Relaxed structures from a DFT study of interstitial H near the interface of Al2O3 on Al0.25Ga0.75N(0001)

They can include metastable forms and reference structures, such as a clean host or a free molecule. Learned potentials proposed many of the starting structures, and made any amorphous part.

A periodic cell (Al71Ga56H5N75O79, charge -1), relaxed in HSE06:
286
Lattice="11.4785 0 0 -0.4415 11.47 0 -0.3357 -0.4538 23.5157" pbc="T T T"
N 3.483 0.878 0.018
N 5.569 3.173 0.053
N 2.526 3.99 0.123
N 10.946 4.791 0.106
N 7.837 5.489 0.079
N 0.798 10.089 0.065
N 0.351 1.679 0.205
N 8.719 2.392 0.161
N 4.707 6.286 0.198
N 6.916 8.589 0.19
N 3.941 9.326 0.247
N 6.529 0.161 0.322
N 1.731 7.079 0.279
N 10.038 7.838 0.322
N 9.107 10.915 0.333
Al 5.164 1.454 0.727
Ga 2.179 2.173 0.724
Ga 10.472 3.007 0.747
Ga 7.342 3.713 0.688
Ga 4.314 4.463 0.763
Ga 1.216 5.25 0.794
Ga 9.57 5.996 0.801
Ga 6.531 6.76 0.777
Al 3.484 7.571 0.838
Ga 0.351 8.351 0.846
Ga 2.561 10.618 0.755
Ga 10.951 11.336 0.804
Al 8.277 0.714 0.883
Ga 8.664 9.085 0.895
Al 5.657 9.832 0.856
N 5.163 1.396 2.677
N 2.147 2.172 2.703
N 10.509 2.974 2.705
N 7.39 3.728 2.692
N 4.309 4.495 2.728
N 6.515 6.802 2.737
N 3.393 7.564 2.73
N 5.653 9.895 2.746
N 2.546 10.672 2.722
N 8.234 0.685 2.763
N 1.234 5.307 2.753
N 9.606 6.016 2.761
N 0.387 8.312 2.792
N 8.719 9.092 2.816
N 10.942 11.375 2.752
Al 6.494 0.187 3.338
Al 3.435 0.935 3.337
Ga 5.63 3.198 3.32
Ga 2.543 3.981 3.341
Ga 3.861 9.37 3.344
Ga 0.359 1.704 3.353
Ga 8.729 2.48 3.352
Ga 10.945 4.752 3.376
Ga 7.826 5.507 3.354
Ga 4.746 6.287 3.351
Al 1.677 7.049 3.369
Ga 10.064 7.809 3.379
Ga 6.946 8.582 3.402
Ga 0.803 10.121 3.395
Ga 9.157 10.893 3.39
N 6.516 0.19 5.241
N 3.4 0.911 5.257
N 0.31 1.736 5.313
N 8.78 2.488 5.313
N 5.639 3.226 5.282
N 2.541 3.99 5.295
N 10.925 4.718 5.337
N 7.808 5.555 5.311
N 4.791 6.325 5.311
N 1.663 7.048 5.269
N 10.032 7.848 5.331
N 3.836 9.399 5.297
N 0.822 10.14 5.342
N 9.169 10.851 5.344
N 6.984 8.573 5.355
Ga 8.281 0.693 5.925
Ga 5.171 1.442 5.903
Ga 2.094 2.209 5.949
Al 10.501 2.973 5.947
Ga 7.411 3.745 5.918
Ga 4.314 4.519 5.896
Ga 1.22 5.267 5.949
Ga 9.603 6.036 5.921
Al 6.527 6.817 5.91
Ga 3.426 7.594 5.915
Ga 0.345 8.339 5.934
Al 8.732 9.097 5.927
Ga 5.628 9.88 5.915
Al 2.549 10.645 5.925
Ga 11.386 -0.066 5.961
N 4.267 4.517 7.839
N 6.535 6.823 7.797
N 8.753 9.117 7.821
N 2.57 10.631 7.825
N -0.057 -0.026 7.917
N 8.282 0.726 7.885
N 5.158 1.465 7.855
N 2.058 2.257 7.927
N 10.498 2.929 7.857
N 7.436 3.718 7.87
N 1.252 5.25 7.919
N 9.621 6.027 7.861
N 3.435 7.643 7.866
N 0.348 8.336 7.88
N 5.585 9.895 7.863
Ga 5.625 3.256 8.445
Ga 4.759 6.321 8.422
Ga 6.963 8.636 8.439
Ga 6.497 0.212 8.509
Ga 3.392 0.949 8.517
Al 0.33 1.718 8.544
Al 8.751 2.471 8.463
Al 2.566 4.004 8.499
Ga 10.917 4.742 8.517
Ga 7.845 5.54 8.471
Ga 1.681 7.074 8.511
Ga 10.058 7.81 8.503
Al 3.856 9.398 8.475
Ga 0.81 10.116 8.531
Ga 9.194 10.904 8.495
N 8.783 2.498 10.345
N 4.776 6.307 10.341
N 5.604 3.295 10.379
N 2.643 4.033 10.412
N 7.819 5.555 10.416
N 10.06 7.779 10.442
N 6.944 8.721 10.37
N 3.854 9.439 10.373
N 9.216 10.906 10.437
N 6.457 0.229 10.473
N 3.359 0.933 10.485
N 0.305 1.723 10.489
N 10.89 4.728 10.481
N 1.699 7.07 10.469
N 0.853 10.079 10.488
Ga 7.407 3.739 10.926
Ga 5.116 1.543 11.043
Al 4.387 4.591 10.999
Ga 1.233 5.265 10.966
Ga 6.516 6.886 10.965
Ga 3.494 7.618 10.994
Ga 8.755 9.127 11.005
Al 5.598 9.923 10.99
Ga 8.287 0.712 11.051
Ga 2.077 2.284 11.088
Al 10.465 2.971 11.059
Ga 0.34 8.286 11.138
Al 2.552 10.636 11.111
Ga -0.054 -0.137 11.154
Ga 9.551 6.028 11.185
H 8.336 0.734 12.589
O 6.643 7.36 12.723
O 5.345 9.886 12.729
O 7.338 3.374 12.756
O 4.753 4.774 12.756
O 1.104 5.176 12.786
O 3.876 7.462 12.794
O 9.1 8.984 12.822
O 4.73 2.058 12.855
O 10.404 3.04 12.876
O 2.614 10.835 12.903
O 1.873 2.551 12.994
O 9.025 6.1 13.009
O 0.226 7.979 13.012
O -0.225 10.836 12.955
Al 5.7 3.401 13.64
Al 8.207 7.657 13.572
Al 8.766 2.853 13.747
Al 0.485 3.729 13.726
Al 5.344 8.267 13.704
Al 3.987 6.018 13.837
Al 4.176 10.703 13.822
Al 10.657 9.309 13.887
Al 3.311 2.24 13.992
Al 0.806 6.561 14.006
Al 1.593 -0.194 14.188
O 8.685 1.275 14.61
O -0.368 5.317 14.66
O 2.453 6.056 14.726
O 5.529 0.383 14.807
Al 9.317 5.68 14.824
O 6.97 8.563 14.758
O 4.175 3.57 14.862
O 5.14 6.777 14.899
O 4.234 9.286 14.866
O 3.069 0.774 14.997
O 0.396 0.871 15.03
O 9.48 7.544 15.011
O 6.683 2.892 15.094
O 9.007 3.932 15.07
O 0.759 9.804 15.09
O 9.501 10.188 15.089
Al 10.155 0.446 15.259
Al 7.039 1.067 15.422
O 0.859 3.358 15.44
H 0.596 7.506 15.415
O 7.504 5.814 15.592
Al 8.038 9.519 15.826
Al 6.517 7.234 16.016
Al 7.495 4.105 16.214
Al 4.505 0.742 16.346
Al -0.129 4.688 16.389
O 7.298 10.997 16.383
Al 2.31 6.271 16.477
Al 0.535 1.914 16.553
Al 4.372 3.851 16.613
Al 0.941 8.912 16.59
Al 4.013 8.994 16.559
O 10.298 1.223 16.806
O 9.756 5.659 16.835
O 2.544 8.019 16.774
Al 9.594 7.434 16.919
O 6.157 1.298 17.025
O 7.961 8.181 17.007
O 3.836 2.253 17.142
O 0.814 5.872 17.183
O 5.306 7.925 17.23
O 5.945 4.374 17.272
O 3.327 5.096 17.345
O 10.766 8.731 17.27
O 3.954 10.641 17.286
O -0.255 3.337 17.577
O 8.493 3.67 17.692
Al 7.175 0.25 17.91
O 1.519 1.312 17.982
Al 9.608 2.344 17.97
O 1.525 9.737 18.289
Al 9.083 5.213 18.58
O 8.478 1.067 18.666
Al 3.249 2.21 18.805
O 9.713 7.048 18.866
Al 5.055 7.567 18.949
Al 10.313 9.217 18.932
Al 1.534 -0.141 19.032
Al 5.883 4.527 19.081
O 5.915 10.67 19.071
O 2.095 3.561 19.233
Al 2.916 5.202 19.245
O 8.704 9.988 19.232
Al 4.096 10.553 19.198
O -0.629 10.919 19.163
Al 0.27 3.319 19.347
O 3.743 8.731 19.276
O 4.653 5.909 19.357
O 1.715 6.564 19.443
O 3.396 0.494 19.451
O 10.538 2.029 19.514
O 10.636 4.791 19.543
Al 1.93 8.369 19.491
Al 9.843 0.362 19.576
O 4.78 3.17 19.551
O 7.526 5.092 19.597
Al -0.167 6.54 19.663
Al 7.121 9.57 19.714
O 6.485 7.99 19.816
O 0.097 8.409 19.941
O 1.579 -0.367 20.996
O 6.7 1.975 21.245
O 0.539 3.485 21.236
O 3.044 5 21.187
O 3.989 10.527 21.193
O 9.278 0.505 21.303
O 2.035 8.595 21.333
O 3.397 2.17 21.434
Al 5.211 2.834 21.416
O 5.79 4.655 21.437
Al 3.169 0.351 21.532
O 8.92 3.746 21.492
Al 7.583 5.029 21.521
O 10.816 6.275 21.45
O 7.232 9.654 21.491
O 8.011 6.828 21.617
O 4.814 7.55 21.611
O 10.024 9.186 21.643
Al 0.466 9.508 21.614
Al 2.233 3.525 21.748
Al 10.585 4.452 21.681
Al 8.322 2.02 21.776
Al 4.462 5.798 21.832
Al 6.615 7.977 21.755
Al 3.657 8.915 21.886
Al 9.63 7.444 22.002
Al 8.739 10.373 22.028
H 0.011 1.208 22.701
H 6.218 -0.308 22.814
H 1.362 6.649 22.775

A periodic cell (Al71Ga56H5N75O79, charge -1), relaxed in HSE06:
286
Lattice="11.4785 0 0 -0.4415 11.47 0 -0.3357 -0.4538 23.5157" pbc="T T T"
N 3.51 0.898 0.047
N 5.599 3.183 0.082
N 2.536 4.009 0.147
N 10.965 4.802 0.108
N 7.861 5.496 0.088
N 0.812 10.11 0.103
N 0.371 1.691 0.215
N 8.743 2.397 0.162
N 4.725 6.29 0.225
N 6.943 8.594 0.194
N 6.547 0.166 0.324
N 1.747 7.09 0.293
N 10.064 7.848 0.322
N 3.96 9.33 0.262
N 9.128 10.919 0.325
Al 5.188 1.464 0.744
Ga 2.197 2.185 0.735
Ga 10.492 3.016 0.746
Ga 7.368 3.719 0.696
Ga 4.332 4.467 0.779
Ga 1.228 5.266 0.807
Ga 9.591 6.006 0.802
Ga 6.553 6.767 0.783
Ga 2.586 10.633 0.766
Ga 10.964 11.353 0.817
Al 8.297 0.717 0.878
Al 3.501 7.578 0.852
Ga 0.371 8.365 0.857
Ga 8.685 9.092 0.894
Al 5.678 9.835 0.855
N 5.18 1.401 2.689
N 2.159 2.18 2.715
N 10.522 2.982 2.707
N 7.407 3.734 2.7
N 4.322 4.498 2.741
N 6.529 6.806 2.743
N 3.405 7.569 2.742
N 5.668 9.899 2.748
N 2.56 10.679 2.733
N 8.248 0.689 2.761
N 1.243 5.314 2.764
N 9.62 6.024 2.763
N 0.399 8.318 2.802
N 8.733 9.098 2.816
N 10.951 11.384 2.762
Al 6.509 0.19 3.338
Al 3.449 0.942 3.341
Ga 8.743 2.483 3.35
Ga 5.646 3.203 3.323
Ga 2.554 3.988 3.345
Ga 3.876 9.376 3.345
Ga 0.37 1.712 3.356
Ga 10.955 4.758 3.377
Ga 7.84 5.512 3.354
Ga 4.759 6.292 3.353
Al 1.688 7.055 3.375
Ga 10.075 7.814 3.379
Ga 6.959 8.587 3.399
Ga 0.815 10.129 3.395
Ga 9.167 10.897 3.39
N 6.523 0.191 5.241
N 3.407 0.913 5.26
N 0.315 1.739 5.315
N 8.785 2.489 5.312
N 5.646 3.227 5.285
N 2.546 3.992 5.299
N 10.929 4.72 5.338
N 7.814 5.557 5.311
N 4.798 6.327 5.313
N 1.669 7.049 5.274
N 10.036 7.85 5.331
N 3.843 9.401 5.299
N 0.828 10.143 5.343
N 9.173 10.853 5.345
N 6.989 8.575 5.353
Ga 8.286 0.695 5.921
Ga 5.178 1.442 5.901
Ga 2.1 2.21 5.944
Al 10.505 2.975 5.943
Ga 7.417 3.747 5.914
Ga 4.321 4.52 5.892
Ga 1.224 5.267 5.946
Ga 9.607 6.037 5.916
Al 6.533 6.818 5.906
Ga 3.433 7.596 5.911
Ga 0.35 8.341 5.928
Al 8.735 9.098 5.921
Ga 5.634 9.882 5.912
Al 2.555 10.647 5.92
Ga -0.088 -0.064 5.954
N 4.267 4.514 7.835
N 6.534 6.822 7.794
N 8.747 9.115 7.815
N 2.57 10.629 7.82
N -0.06 -0.027 7.911
N 8.278 0.727 7.88
N 5.158 1.463 7.853
N 2.059 2.253 7.92
N 10.495 2.929 7.852
N 7.435 3.717 7.867
N 1.25 5.245 7.917
N 9.618 6.024 7.856
N 3.435 7.641 7.862
N 0.346 8.333 7.874
N 5.583 9.895 7.861
Ga 5.625 3.253 8.439
Ga 4.758 6.317 8.414
Ga 6.958 8.634 8.431
Ga 6.496 0.21 8.506
Ga 3.391 0.946 8.508
Al 0.328 1.719 8.529
Al 8.748 2.471 8.456
Al 2.566 3.997 8.487
Ga 10.912 4.74 8.508
Ga 7.842 5.538 8.465
Ga 1.68 7.07 8.496
Ga 10.052 7.808 8.487
Al 3.854 9.396 8.467
Ga 0.809 10.114 8.515
Ga 9.188 10.904 8.479
N 8.774 2.495 10.339
N 4.768 6.3 10.332
N 5.597 3.288 10.373
N 2.639 4.019 10.4
N 7.809 5.551 10.411
N 10.045 7.776 10.424
N 6.93 8.715 10.364
N 3.845 9.433 10.365
N 9.2 10.903 10.419
N 6.45 0.224 10.472
N 3.354 0.925 10.476
N 0.298 1.724 10.47
N 10.879 4.725 10.476
N 1.692 7.057 10.455
N 0.843 10.074 10.471
Ga 7.398 3.734 10.921
Ga 1.228 5.247 10.935
Ga 8.279 0.71 11.044
Ga 5.109 1.537 11.037
Al 10.454 2.965 11.047
Al 4.379 4.583 10.987
Ga 6.505 6.88 10.957
Ga 3.486 7.611 10.977
Ga 8.739 9.123 10.978
Al 5.586 9.919 10.988
Ga -0.069 -0.132 11.112
Ga 2.071 2.271 11.074
Ga 0.33 8.276 11.1
Al 2.541 10.63 11.096
Ga 9.539 6.027 11.173
H 8.345 0.74 12.584
O 7.322 3.363 12.75
O 4.733 4.765 12.746
O 6.62 7.354 12.718
O 5.318 9.883 12.726
O 4.715 2.049 12.85
O 1.123 5.117 12.76
O 3.853 7.453 12.778
O 9.066 8.977 12.799
O 10.39 3.014 12.867
O 2.587 10.831 12.888
O -0.27 10.862 12.911
O 1.853 2.507 12.986
O 9.008 6.098 12.998
O 0.189 7.939 12.964
Al 5.684 3.392 13.633
Al 8.182 7.648 13.569
Al 8.747 2.831 13.739
Al 0.47 3.68 13.712
Al 5.315 8.26 13.693
Al 3.962 6.008 13.819
Al 10.606 9.33 13.805
Al 4.147 10.7 13.822
Al 0.786 6.496 13.91
Al 3.297 2.225 13.986
Al 1.562 -0.191 14.143
O 8.663 1.265 14.621
O -0.382 5.288 14.622
O 2.42 6.1 14.714
O 5.503 0.374 14.809
Al 9.301 5.671 14.812
O 6.939 8.557 14.751
O 4.149 3.569 14.852
O 5.112 6.762 14.885
O 4.189 9.267 14.851
O 0.697 9.748 14.943
O 0.382 0.833 15.048
O 3.044 0.758 14.983
O 9.455 7.531 15.005
O 6.66 2.883 15.09
O 8.986 3.924 15.052
O 9.465 10.178 15.07
Al 10.131 0.433 15.271
H 0.425 7.389 15.297
Al 7.013 1.054 15.439
O 0.848 3.334 15.429
O 7.483 5.809 15.581
Al 7.997 9.525 15.823
Al 6.486 7.225 16
Al 7.485 4.098 16.201
Al 0.793 8.627 16.239
Al 4.472 0.736 16.35
Al -0.133 4.679 16.367
O 7.261 10.995 16.395
Al 2.335 6.262 16.483
Al 3.958 8.996 16.547
Al 0.527 1.895 16.574
Al 4.372 3.844 16.602
O 10.285 1.212 16.814
O 9.749 5.649 16.813
O 2.428 8.071 16.752
Al 9.565 7.426 16.921
O 6.118 1.295 17.028
O 7.94 8.182 16.999
O 3.81 2.26 17.14
O 0.795 5.92 17.107
O 5.257 7.907 17.204
O 10.816 8.716 17.243
O 5.946 4.363 17.261
O 3.338 5.103 17.337
O 3.885 10.634 17.254
O -0.258 3.34 17.566
O 8.485 3.662 17.68
Al 7.098 0.229 17.942
O 1.485 1.332 18.03
Al 9.583 2.327 17.974
Al 9.094 5.198 18.571
O 8.449 1.038 18.66
Al 3.3 2.265 18.833
O 9.715 7.051 18.832
O 1.936 9.944 18.837
Al 5.114 7.531 18.941
Al 10.325 9.2 18.922
Al 5.912 4.513 19.072
O 5.821 10.618 19.052
Al 1.535 -0.034 19.199
O 2.117 3.587 19.238
O 8.704 9.974 19.228
Al 3.793 10.459 19.171
O -0.601 10.894 19.158
Al 0.284 3.302 19.333
Al 2.952 5.21 19.28
O 4.697 5.877 19.346
O 1.723 6.533 19.438
O 3.79 8.573 19.358
O 10.528 2.017 19.502
O 10.65 4.791 19.52
Al 9.838 0.333 19.553
O 3.403 0.64 19.563
O 4.806 3.183 19.562
O 7.548 5.081 19.598
Al -0.154 6.538 19.642
Al 1.968 8.333 19.605
Al 7.083 9.59 19.703
O 6.536 7.968 19.812
O 0.124 8.385 19.874
O 1.519 -0.243 21.134
O 0.558 3.486 21.23
O 3.066 5.028 21.208
O 3.895 10.502 21.189
O 9.292 0.499 21.29
O 6.722 1.993 21.259
Al 5.234 2.849 21.448
O 10.833 6.274 21.433
O 1.995 8.56 21.429
O 3.439 2.235 21.517
O 8.945 3.749 21.494
O 5.814 4.662 21.465
Al 7.607 5.03 21.529
O 7.244 9.658 21.485
Al 3.185 0.405 21.557
O 8.044 6.827 21.623
O 4.847 7.545 21.645
O 10.067 9.192 21.635
Al 10.608 4.456 21.682
Al 6.643 7.976 21.749
Al 0.487 9.571 21.67
Al 8.347 2.02 21.775
Al 2.248 3.556 21.775
Al 4.492 5.803 21.866
Al 3.656 8.897 21.895
Al 9.663 7.448 22.002
Al 8.758 10.369 22.016
H 0.047 1.203 22.712
H 6.234 -0.299 22.815
H 1.382 6.673 22.79

A periodic cell (Al71Ga56H5N75O79, net moment 1 μB), relaxed in HSE06:
286
Lattice="11.4785 0 0 -0.4415 11.47 0 -0.3357 -0.4538 23.5157" pbc="T T T"
N 3.484 0.887 0.018
N 5.569 3.181 0.046
N 2.524 4.001 0.125
N 10.944 4.795 0.125
N 7.836 5.496 0.075
N 0.797 10.092 0.068
N 0.351 1.685 0.208
N 8.718 2.4 0.16
N 4.704 6.292 0.208
N 6.913 8.596 0.192
N 6.528 0.166 0.324
N 1.728 7.084 0.287
N 10.033 7.846 0.336
N 3.939 9.331 0.255
N 9.108 10.924 0.334
Al 5.166 1.46 0.731
Ga 2.177 2.181 0.729
Ga 7.342 3.72 0.692
Ga 10.47 3.007 0.759
Ga 4.314 4.467 0.772
Ga 1.217 5.257 0.811
Ga 9.564 6.002 0.815
Ga 6.531 6.766 0.784
Ga 2.56 10.626 0.763
Ga 10.951 11.341 0.812
Al 8.276 0.72 0.887
Al 3.48 7.576 0.852
Ga 0.349 8.355 0.858
Ga 8.658 9.096 0.905
Al 5.656 9.839 0.865
N 5.163 1.398 2.676
N 2.146 2.174 2.704
N 10.508 2.974 2.711
N 7.39 3.73 2.692
N 4.308 4.495 2.731
N 6.515 6.803 2.74
N 3.392 7.565 2.738
N 2.544 10.673 2.724
N 8.234 0.687 2.765
N 1.233 5.307 2.763
N 9.604 6.017 2.769
N 0.386 8.312 2.799
N 8.717 9.095 2.821
N 5.652 9.895 2.751
N 10.941 11.375 2.755
Al 6.494 0.188 3.341
Al 3.435 0.936 3.339
Ga 5.631 3.198 3.323
Ga 2.543 3.98 3.348
Ga 0.358 1.702 3.358
Ga 8.727 2.48 3.357
Ga 10.943 4.751 3.384
Ga 7.824 5.507 3.361
Ga 4.745 6.288 3.356
Al 1.675 7.049 3.378
Ga 10.061 7.81 3.386
Ga 6.945 8.583 3.408
Ga 3.86 9.371 3.35
Ga 0.802 10.121 3.401
Ga 9.156 10.894 3.396
N 6.516 0.185 5.242
N 3.4 0.904 5.257
N 0.309 1.729 5.315
N 8.779 2.483 5.316
N 5.64 3.22 5.282
N 2.54 3.983 5.3
N 10.923 4.713 5.343
N 7.807 5.55 5.314
N 4.79 6.321 5.313
N 1.661 7.042 5.277
N 10.031 7.844 5.336
N 3.835 9.394 5.301
N 0.821 10.134 5.346
N 9.168 10.846 5.348
N 6.984 8.569 5.359
Ga 8.281 0.687 5.925
Ga 5.171 1.436 5.901
Ga 2.093 2.201 5.948
Al 10.5 2.965 5.948
Ga 7.411 3.74 5.918
Ga 4.315 4.513 5.894
Ga 9.601 6.032 5.923
Al 6.527 6.812 5.912
Ga 3.426 7.589 5.917
Ga 0.344 8.334 5.937
Al 8.731 9.092 5.931
Ga 5.628 9.875 5.915
Al 2.548 10.639 5.926
Ga 11.386 -0.073 5.963
Ga 1.219 5.261 5.951
N 4.269 4.505 7.835
N 6.534 6.815 7.799
N 8.752 9.108 7.827
N 2.567 10.618 7.826
N -0.058 -0.04 7.92
N 8.284 0.715 7.884
N 5.159 1.454 7.853
N 2.058 2.24 7.925
N 10.498 2.916 7.859
N 7.437 3.709 7.87
N 1.251 5.238 7.926
N 9.618 6.02 7.865
N 3.433 7.633 7.869
N 0.348 8.326 7.885
N 5.585 9.886 7.862
Ga 5.627 3.244 8.439
Ga 4.758 6.308 8.415
Ga 6.961 8.627 8.438
Ga 6.5 0.202 8.502
Ga 3.394 0.934 8.511
Al 0.33 1.702 8.542
Al 8.749 2.46 8.459
Al 2.57 3.984 8.485
Ga 10.911 4.729 8.508
Ga 7.841 5.531 8.468
Ga 1.68 7.064 8.507
Ga 10.057 7.802 8.504
Al 3.857 9.389 8.469
Ga 0.809 10.105 8.534
Ga 9.194 10.896 8.498
N 8.779 2.483 10.342
N 4.773 6.29 10.336
N 5.607 3.279 10.375
N 2.65 4.001 10.397
N 7.813 5.545 10.416
N 6.942 8.709 10.373
N 3.856 9.428 10.367
N 9.217 10.895 10.444
N 6.462 0.217 10.464
N 3.365 0.908 10.48
N 0.305 1.698 10.493
N 10.882 4.711 10.478
N 1.698 7.048 10.476
N 10.062 7.769 10.45
N 0.852 10.058 10.499
Ga 7.407 3.726 10.919
Ga 1.236 5.227 10.914
Ga 5.123 1.524 11.027
Al 10.46 2.947 11.043
Al 4.388 4.571 10.982
Ga 6.509 6.877 10.96
Ga 3.498 7.61 10.971
Ga 8.752 9.118 10.998
Al 5.597 9.918 10.986
Ga 8.284 0.7 11.053
Ga 2.083 2.251 11.069
Ga 0.341 8.268 11.141
Al 2.554 10.616 11.107
Ga -0.056 -0.165 11.173
Ga 9.543 6.018 11.17
H 8.325 0.729 12.592
O 4.758 4.759 12.746
O 1.143 5.063 12.74
O 6.618 7.358 12.725
O 5.341 9.912 12.728
O 4.741 2.027 12.848
O 7.343 3.37 12.754
O 3.895 7.484 12.772
O 9.085 8.975 12.821
O 10.405 2.995 12.867
O 2.6 10.806 12.904
O 1.878 2.474 12.989
O 9.003 6.112 13.003
O 0.232 7.912 13.04
O -0.233 10.765 12.981
Al 5.701 3.38 13.629
Al 8.179 7.66 13.556
Al 8.765 2.849 13.749
Al 0.501 3.624 13.67
Al 5.337 8.299 13.693
Al 4.023 6.036 13.783
Al 4.172 10.735 13.828
Al 0.829 6.437 13.867
Al 10.606 9.233 13.921
Al 3.325 2.184 13.98
Al 1.152 11.19 14.185
O 8.698 1.278 14.622
O -0.379 5.308 14.585
O 2.46 6.119 14.645
O 5.549 0.397 14.817
Al 9.319 5.698 14.788
O 6.971 8.567 14.754
O 4.17 3.529 14.853
O 5.121 6.781 14.911
O 4.249 9.308 14.865
O 3.101 0.712 14.991
O 9.546 7.579 14.99
O 0.439 0.809 15.067
O 6.7 2.906 15.089
O 9.026 3.947 15.065
O 0.763 9.697 15.113
O 9.494 10.191 15.113
Al 10.173 0.446 15.262
Al 7.052 1.081 15.433
O 0.837 3.34 15.402
O 7.526 5.84 15.57
H 0.496 7.09 15.759
Al 8.018 9.543 15.832
Al 6.517 7.242 16.009
Al 7.502 4.126 16.199
Al -0.15 4.679 16.306
Al 4.518 0.751 16.351
Al 2.437 6.331 16.395
O 7.285 11.011 16.402
Al 0.555 1.915 16.559
Al 4.372 3.84 16.597
Al 4.036 9.03 16.556
O 2.535 8.077 16.737
Al 0.983 9.073 16.73
O 10.312 1.276 16.788
O 9.787 5.691 16.825
O 0.806 6.048 16.867
Al 9.615 7.469 16.904
O 6.159 1.328 17.034
O 7.975 8.185 16.988
O 3.823 2.254 17.144
O 5.309 7.94 17.225
O 5.941 4.395 17.252
O 3.293 5.096 17.303
O 10.8 8.753 17.298
O 3.955 10.658 17.298
O -0.204 3.397 17.564
O 8.507 3.705 17.675
Al 7.17 0.278 17.927
O 1.514 1.32 18
Al 9.615 2.375 17.962
O 1.549 9.783 18.338
Al 9.085 5.242 18.57
O 8.488 1.098 18.654
Al 3.258 2.227 18.818
O 9.714 7.101 18.867
Al 5.06 7.584 18.948
Al 10.282 9.211 18.968
Al 1.523 -0.103 19.088
Al 5.884 4.543 19.07
O 5.904 10.699 19.086
O 2.099 3.587 19.221
O 8.685 10.013 19.223
Al 4.085 10.566 19.216
O -0.635 10.921 19.178
Al 0.273 3.358 19.349
Al 2.923 5.214 19.253
O 4.643 5.921 19.313
O 1.667 6.556 19.344
O 3.733 8.731 19.264
O 3.393 0.515 19.47
O 10.552 2.057 19.492
O 4.776 3.193 19.542
O 10.645 4.839 19.506
Al 1.933 8.364 19.516
Al 9.844 0.386 19.572
O 7.527 5.113 19.585
Al -0.2 6.572 19.714
Al 7.108 9.599 19.729
O 6.483 8.013 19.815
O 0.105 8.423 19.958
O 1.58 -0.359 21.013
O 6.705 2.003 21.231
O 0.538 3.525 21.229
O 3.034 5.038 21.178
O 3.976 10.525 21.192
O 9.28 0.523 21.296
O 2.037 8.578 21.34
O 3.393 2.196 21.43
Al 5.214 2.852 21.426
O 5.782 4.678 21.425
Al 3.172 0.368 21.548
O 8.926 3.764 21.486
Al 7.581 5.042 21.522
O 10.798 6.283 21.469
O 7.228 9.671 21.5
O 8.004 6.841 21.614
O 4.811 7.556 21.604
O 10.015 9.193 21.634
Al 0.467 9.513 21.632
Al 10.582 4.46 21.726
Al 8.321 2.035 21.78
Al 2.232 3.552 21.757
Al 6.612 7.991 21.762
Al 4.458 5.811 21.856
Al 3.657 8.918 21.903
Al 9.613 7.459 22.026
Al 8.738 10.391 22.031
H 0.007 1.21 22.704
H 6.221 -0.308 22.816
H 1.363 6.654 22.785
